Relaxed structures from a DFT study of the reaction SiHMe3 → SiMe3* + H* (dissociative adsorption) on bare Ir(111)

They can include metastable forms and reference structures, such as a clean host or a free molecule. Learned potentials proposed many of the starting structures, and made any amorphous part.

A slab (C3H10Ir64Si), relaxed in r2SCAN+rVV10 with the first 32 atoms held:
78
Lattice="10.8437 0 0 -5.4218 9.3909 0 0 0 25" pbc="T T F"
Ir 0 1.565 6
Ir 2.711 1.565 6
Ir 5.422 1.565 6
Ir 8.133 1.565 6
Ir -1.355 3.913 6
Ir 1.355 3.913 6
Ir 4.066 3.913 6
Ir 6.777 3.913 6
Ir -2.711 6.261 6
Ir 0 6.261 6
Ir 2.711 6.261 6
Ir 5.422 6.261 6
Ir -4.066 8.608 6
Ir -1.355 8.608 6
Ir 1.355 8.608 6
Ir 4.066 8.608 6
Ir 1.355 0.783 8.213
Ir 4.066 0.783 8.213
Ir 6.777 0.783 8.213
Ir 9.488 0.783 8.213
Ir 0 3.13 8.213
Ir 2.711 3.13 8.213
Ir 5.422 3.13 8.213
Ir 8.133 3.13 8.213
Ir -1.356 5.478 8.213
Ir 1.355 5.478 8.213
Ir 4.066 5.478 8.213
Ir 6.777 5.478 8.213
Ir -2.711 7.826 8.213
Ir 0 7.826 8.213
Ir 2.711 7.826 8.213
Ir 5.422 7.826 8.213
Ir 0 0.007 10.394
Ir 2.706 0.007 10.392
Ir 5.421 -0.001 10.388
Ir 8.13 0 10.389
Ir 6.775 2.349 10.386
Ir -1.352 2.353 10.391
Ir 1.354 2.364 10.401
Ir 4.059 2.353 10.39
Ir -2.705 4.694 10.393
Ir 0.008 4.694 10.403
Ir 2.698 4.694 10.402
Ir 5.411 4.695 10.394
Ir -1.351 7.038 10.389
Ir 1.353 7.036 10.394
Ir 4.058 7.038 10.389
Ir 6.774 7.043 10.385
Ir -0.012 1.55 12.564
Ir 2.724 1.55 12.564
Ir 5.426 1.562 12.566
Ir 8.13 1.562 12.565
Ir -1.378 3.904 12.568
Ir 4.089 3.901 12.569
Ir 6.777 3.913 12.566
Ir -2.714 6.261 12.566
Ir -0.03 6.287 12.584
Ir 2.742 6.287 12.586
Ir 5.427 6.26 12.566
Ir -4.065 8.598 12.562
Ir -1.356 8.604 12.564
Ir 1.355 8.626 12.568
Ir 4.065 8.603 12.564
Ir 1.355 3.854 12.755
H 1.374 5.46 13.591
Si 1.314 3.449 15.152
H 0.282 1.159 15.348
H 2.043 1.056 15.418
H 3.778 3.642 15.524
H -1.106 3.977 15.493
C 1.183 1.662 15.716
H 2.999 5.218 15.696
H -0.122 5.428 15.693
C 2.886 4.151 15.904
C -0.158 4.354 15.89
H 1.134 1.666 16.812
H 2.86 4.014 16.991
H -0.167 4.204 16.976

A slab (C3H10Ir64Si), relaxed in r2SCAN+rVV10 with the first 32 atoms held:
78
Lattice="10.8437 0 0 -5.4218 9.3909 0 0 0 25" pbc="T T F"
Ir 0 1.565 6
Ir 2.711 1.565 6
Ir 5.422 1.565 6
Ir 8.133 1.565 6
Ir -1.355 3.913 6
Ir 1.355 3.913 6
Ir 4.066 3.913 6
Ir 6.777 3.913 6
Ir -2.711 6.261 6
Ir 0 6.261 6
Ir 2.711 6.261 6
Ir 5.422 6.261 6
Ir -4.066 8.608 6
Ir -1.355 8.608 6
Ir 1.355 8.608 6
Ir 4.066 8.608 6
Ir 1.355 0.783 8.213
Ir 4.066 0.783 8.213
Ir 6.777 0.783 8.213
Ir 9.488 0.783 8.213
Ir 0 3.13 8.213
Ir 2.711 3.13 8.213
Ir 5.422 3.13 8.213
Ir 8.133 3.13 8.213
Ir -1.356 5.478 8.213
Ir 1.355 5.478 8.213
Ir 4.066 5.478 8.213
Ir 6.777 5.478 8.213
Ir -2.711 7.826 8.213
Ir 0 7.826 8.213
Ir 2.711 7.826 8.213
Ir 5.422 7.826 8.213
Ir -0.001 0.01 10.389
Ir 2.706 0.009 10.394
Ir 5.419 0.002 10.387
Ir 8.131 0.003 10.389
Ir 6.777 2.349 10.388
Ir -1.351 2.354 10.394
Ir 1.35 2.359 10.402
Ir 4.057 2.352 10.391
Ir -2.705 4.695 10.389
Ir 0.006 4.688 10.403
Ir 2.696 4.689 10.401
Ir 5.414 4.697 10.393
Ir -4.067 7.046 10.385
Ir -1.351 7.038 10.393
Ir 1.352 7.038 10.391
Ir 4.06 7.04 10.394
Ir -0.007 1.525 12.586
Ir 2.733 1.55 12.569
Ir 5.427 1.564 12.566
Ir 8.118 1.555 12.568
Ir -1.392 3.926 12.584
Ir 4.086 3.909 12.565
Ir 6.782 3.915 12.565
Ir -2.712 6.264 12.566
Ir -0.002 6.284 12.568
Ir 2.718 6.279 12.564
Ir 5.432 6.265 12.562
Ir -4.064 8.604 12.566
Ir -1.355 8.608 12.566
Ir 1.357 8.612 12.566
Ir 4.07 8.611 12.565
Ir 1.408 3.942 12.757
H 0.024 3.134 13.593
Si 1.758 4.148 15.152
H 4.232 4.549 15.381
H 3.356 6.081 15.382
H 2.662 1.845 15.508
H 0.228 6.092 15.508
H 0.906 1.858 15.698
H -0.65 4.571 15.691
C 3.314 5.04 15.716
C 1.819 2.425 15.899
C 0.3 5.071 15.897
H 3.314 5.039 16.813
H 1.943 2.505 16.985
H 0.427 5.134 16.983

A slab (C3H10Ir64Si), relaxed in r2SCAN+rVV10 with the first 32 atoms held:
78
Lattice="10.8437 0 0 -5.4218 9.3909 0 0 0 25" pbc="T T F"
Ir 0 1.565 6
Ir 2.711 1.565 6
Ir 5.422 1.565 6
Ir 8.133 1.565 6
Ir -1.355 3.913 6
Ir 1.355 3.913 6
Ir 4.066 3.913 6
Ir 6.777 3.913 6
Ir -2.711 6.261 6
Ir 0 6.261 6
Ir 2.711 6.261 6
Ir 5.422 6.261 6
Ir -4.066 8.608 6
Ir -1.355 8.608 6
Ir 1.355 8.608 6
Ir 4.066 8.608 6
Ir 1.355 0.783 8.213
Ir 4.066 0.783 8.213
Ir 6.777 0.783 8.213
Ir 9.488 0.783 8.213
Ir 0 3.13 8.213
Ir 2.711 3.13 8.213
Ir 5.422 3.13 8.213
Ir 8.133 3.13 8.213
Ir -1.356 5.478 8.213
Ir 1.355 5.478 8.213
Ir 4.066 5.478 8.213
Ir 6.777 5.478 8.213
Ir -2.711 7.826 8.213
Ir 0 7.826 8.213
Ir 2.711 7.826 8.213
Ir 5.422 7.826 8.213
Ir -0.001 0.01 10.393
Ir 2.706 0.009 10.387
Ir 5.417 0.004 10.389
Ir 8.131 0.001 10.384
Ir -1.352 2.351 10.388
Ir 1.356 2.36 10.402
Ir 4.055 2.354 10.395
Ir 6.771 2.35 10.388
Ir -2.707 4.696 10.395
Ir 0.013 4.688 10.404
Ir 2.701 4.69 10.403
Ir 5.411 4.695 10.388
Ir -1.353 7.038 10.396
Ir 1.354 7.038 10.389
Ir 4.059 7.039 10.393
Ir 6.773 7.046 10.387
Ir 2.715 1.526 12.587
Ir -0.018 1.55 12.566
Ir 5.439 1.555 12.568
Ir 8.127 1.562 12.562
Ir -1.375 3.913 12.566
Ir 4.103 3.93 12.586
Ir 6.773 3.914 12.565
Ir -2.72 6.266 12.566
Ir -0.01 6.276 12.566
Ir 2.716 6.284 12.566
Ir 5.424 6.264 12.566
Ir -4.068 8.606 12.566
Ir -1.359 8.613 12.564
Ir 1.355 8.614 12.562
Ir 4.066 8.609 12.567
Ir 1.306 3.943 12.768
H 2.702 3.124 13.578
Si 0.899 4.198 15.151
H -0.089 6.524 15.244
H -1.568 3.687 15.293
H -0.601 2.227 15.521
H 1.655 6.557 15.527
C -0.645 3.298 15.738
C 0.743 5.986 15.715
H 3.289 3.966 15.846
H 2.471 2.399 15.893
C 2.35 3.466 16.097
H -0.726 3.426 16.824
H 0.555 5.986 16.796
H 2.173 3.59 17.171

A slab (C3H10Ir64Si), relaxed in r2SCAN+rVV10 with the first 32 atoms held:
78
Lattice="10.8437 0 0 -5.4218 9.3909 0 0 0 25" pbc="T T F"
Ir 0 1.565 6
Ir 2.711 1.565 6
Ir 5.422 1.565 6
Ir 8.133 1.565 6
Ir -1.355 3.913 6
Ir 1.355 3.913 6
Ir 4.066 3.913 6
Ir 6.777 3.913 6
Ir -2.711 6.261 6
Ir 0 6.261 6
Ir 2.711 6.261 6
Ir 5.422 6.261 6
Ir -4.066 8.608 6
Ir -1.355 8.608 6
Ir 1.355 8.608 6
Ir 4.066 8.608 6
Ir 1.355 0.783 8.213
Ir 4.066 0.783 8.213
Ir 6.777 0.783 8.213
Ir 9.488 0.783 8.213
Ir 0 3.13 8.213
Ir 2.711 3.13 8.213
Ir 5.422 3.13 8.213
Ir 8.133 3.13 8.213
Ir -1.356 5.478 8.213
Ir 1.355 5.478 8.213
Ir 4.066 5.478 8.213
Ir 6.777 5.478 8.213
Ir -2.711 7.826 8.213
Ir 0 7.826 8.213
Ir 2.711 7.826 8.213
Ir 5.422 7.826 8.213
Ir -0.001 0.009 10.395
Ir 2.705 0.008 10.394
Ir 5.417 0.001 10.389
Ir 8.13 0.001 10.387
Ir 6.774 2.349 10.386
Ir -1.356 2.351 10.385
Ir 1.355 2.363 10.401
Ir 4.055 2.353 10.391
Ir -2.706 4.695 10.394
Ir 0.012 4.69 10.403
Ir 2.703 4.693 10.399
Ir 5.41 4.698 10.39
Ir -1.353 7.037 10.393
Ir 1.352 7.035 10.391
Ir 4.059 7.037 10.39
Ir 6.772 7.044 10.388
Ir -0.006 1.55 12.563
Ir 2.718 1.545 12.567
Ir 5.426 1.563 12.565
Ir 8.125 1.56 12.56
Ir -1.372 3.915 12.563
Ir 4.103 3.894 12.589
Ir 6.774 3.911 12.565
Ir -2.715 6.264 12.567
Ir -0.013 6.275 12.566
Ir 2.714 6.302 12.59
Ir 5.437 6.268 12.565
Ir -4.066 8.602 12.568
Ir -1.358 8.606 12.567
Ir 1.354 8.612 12.565
Ir 4.064 8.605 12.566
Ir 1.311 3.885 12.77
H 2.693 4.695 13.595
Si 0.96 3.69 15.163
H -0.651 1.769 15.382
H -1.519 3.307 15.368
H 2.474 1.734 15.52
H 0.074 6 15.518
C -0.607 2.811 15.715
H 3.362 3.249 15.707
H 1.829 5.972 15.71
C 2.409 2.755 15.911
C 0.911 5.414 15.91
H -0.621 2.814 16.812
H 2.278 2.691 16.997
H 0.786 5.335 16.996

A slab (C3H10Ir64Si), relaxed in r2SCAN+rVV10 with the first 32 atoms held:
78
Lattice="10.8437 0 0 -5.4218 9.3909 0 0 0 25" pbc="T T F"
Ir 0 1.565 6
Ir 2.711 1.565 6
Ir 5.422 1.565 6
Ir 8.133 1.565 6
Ir -1.356 3.913 6
Ir 1.356 3.913 6
Ir 4.066 3.913 6
Ir 6.777 3.913 6
Ir -2.711 6.261 6
Ir 0 6.261 6
Ir 2.711 6.261 6
Ir 5.422 6.261 6
Ir -4.066 8.608 6
Ir -1.356 8.608 6
Ir 1.356 8.608 6
Ir 4.066 8.608 6
Ir 1.356 0.783 8.214
Ir 4.066 0.783 8.214
Ir 6.777 0.783 8.214
Ir 9.488 0.783 8.214
Ir 0 3.13 8.214
Ir 2.711 3.13 8.214
Ir 5.422 3.13 8.214
Ir 8.133 3.13 8.214
Ir -1.356 5.478 8.214
Ir 1.356 5.478 8.214
Ir 4.066 5.478 8.214
Ir 6.777 5.478 8.214
Ir -2.711 7.826 8.214
Ir 0 7.826 8.214
Ir 2.711 7.826 8.214
Ir 5.422 7.826 8.214
Ir -0.003 0.008 10.389
Ir 4.06 2.349 10.389
Ir 6.778 2.349 10.39
Ir -1.354 2.357 10.399
Ir 1.347 2.356 10.398
Ir -2.704 4.697 10.39
Ir -0.002 4.704 10.403
Ir 2.699 4.697 10.391
Ir 5.419 4.699 10.389
Ir -4.062 7.044 10.395
Ir -1.349 7.039 10.397
Ir 1.346 7.04 10.396
Ir 4.057 7.044 10.395
Ir -2.709 9.388 10.395
Ir -0.003 9.388 10.386
Ir 2.704 9.389 10.395
Ir 0.001 1.525 12.598
Ir 2.727 1.557 12.57
Ir 5.422 1.571 12.563
Ir 8.117 1.557 12.57
Ir -1.39 3.925 12.59
Ir 1.389 3.926 12.591
Ir 4.073 3.911 12.564
Ir 6.772 3.912 12.565
Ir -2.72 6.261 12.566
Ir 2.72 6.261 12.566
Ir 5.422 6.261 12.567
Ir -4.068 8.607 12.568
Ir -1.361 8.616 12.564
Ir 1.362 8.617 12.564
Ir 4.07 8.608 12.567
Ir 0.001 6.282 12.688
H 0.01 3.091 13.591
Si -0.009 6.386 15.104
H -0.921 8.703 15.424
H 0.844 8.723 15.441
H -1.556 4.462 15.549
H -2.451 5.981 15.485
H 2.442 6.046 15.488
H 1.587 4.503 15.556
C -1.517 5.52 15.821
C 1.52 5.561 15.825
C -0.035 8.151 15.754
H -1.481 5.59 16.914
H 1.481 5.634 16.918
H -0.046 8.122 16.85
